Relaxed structures from a DFT study of Si3Ge (P-4m2) with Bi on 6.25% of the Ge sites (7.5×10²⁰ cm⁻³); ordered alloy, periodic array of neutral dopants, at the undoped r2SCAN lattice

They can include metastable forms, forms that only their symmetry keeps from distorting, and reference structures, such as a clean host or a free molecule. Many lattices were held, and may come from another functional.

A doped cell (1 Bi, 15 Ge and 48 Si atoms), relaxed in r2SCAN on the undoped crystal's lattice:
64
Lattice="0 0 -10.9852 7.7711 7.7711 5.4926 7.7711 -7.7711 -5.4926" pbc="T T T"
Si 7.771 -5.641 -14.934
Si 5.817 -3.868 -12.367
Si 9.725 -3.868 -12.366
Ge 3.869 -3.87 -10.982
Ge 7.771 -3.883 -10.981
Ge 3.933 0 -10.967
Ge 7.772 -0.002 -10.979
Ge 11.609 -0.001 -10.966
Si 7.771 -5.833 -9.591
Si 3.884 -1.944 -9.571
Si 7.771 -1.945 -9.576
Si 11.658 -1.944 -9.571
Si 3.884 1.942 -9.57
Si 7.772 1.941 -9.577
Si 11.658 1.942 -9.57
Si 5.812 -5.8 -8.282
Si 9.731 -5.8 -8.281
Si 1.974 -1.96 -8.193
Si 13.568 -1.96 -8.193
Si 5.83 -1.943 -8.237
Si 9.712 -1.942 -8.236
Si 5.831 1.94 -8.237
Si 9.712 1.94 -8.236
Si 1.973 1.957 -8.193
Si 13.569 1.958 -8.193
Si 5.827 -3.89 -6.903
Si 9.714 -3.889 -6.903
Si 1.943 -0.001 -6.883
Si 5.828 -0.002 -6.899
Si 9.713 -0.001 -6.896
Si 13.6 -0.001 -6.884
Si 5.827 3.887 -6.903
Si 9.715 3.886 -6.902
Ge 7.771 -3.842 -5.507
Ge 3.892 -0.003 -5.492
Ge 7.769 -0.004 -5.494
Ge 11.651 -0.002 -5.493
Ge 7.771 3.838 -5.507
Ge 3.902 3.901 -5.49
Bi 7.771 7.767 -5.489
Si 3.904 -1.957 -4.106
Si 11.637 -1.957 -4.107
Si 7.772 -1.928 -4.083
Si 7.771 1.922 -4.084
Si 3.905 1.952 -4.107
Si 11.637 1.952 -4.107
Si 7.771 5.635 -3.946
Si 5.829 -1.944 -2.745
Si 9.714 -1.944 -2.744
Si 5.83 1.94 -2.745
Si 9.712 1.941 -2.745
Si 2.132 -0.002 -1.54
Si 13.409 -0.001 -1.539
Si 5.847 -0.001 -1.406
Si 9.696 -0.001 -1.406
Si 5.817 3.865 -1.382
Si 9.725 3.865 -1.382
Ge 3.869 3.866 0.001
Ge 7.771 3.878 0.004
Ge 11.673 3.866 0.002
Ge 7.771 7.768 0.001
Si 7.771 5.827 1.395
Si 5.811 5.797 2.705
Si 9.73 5.796 2.705
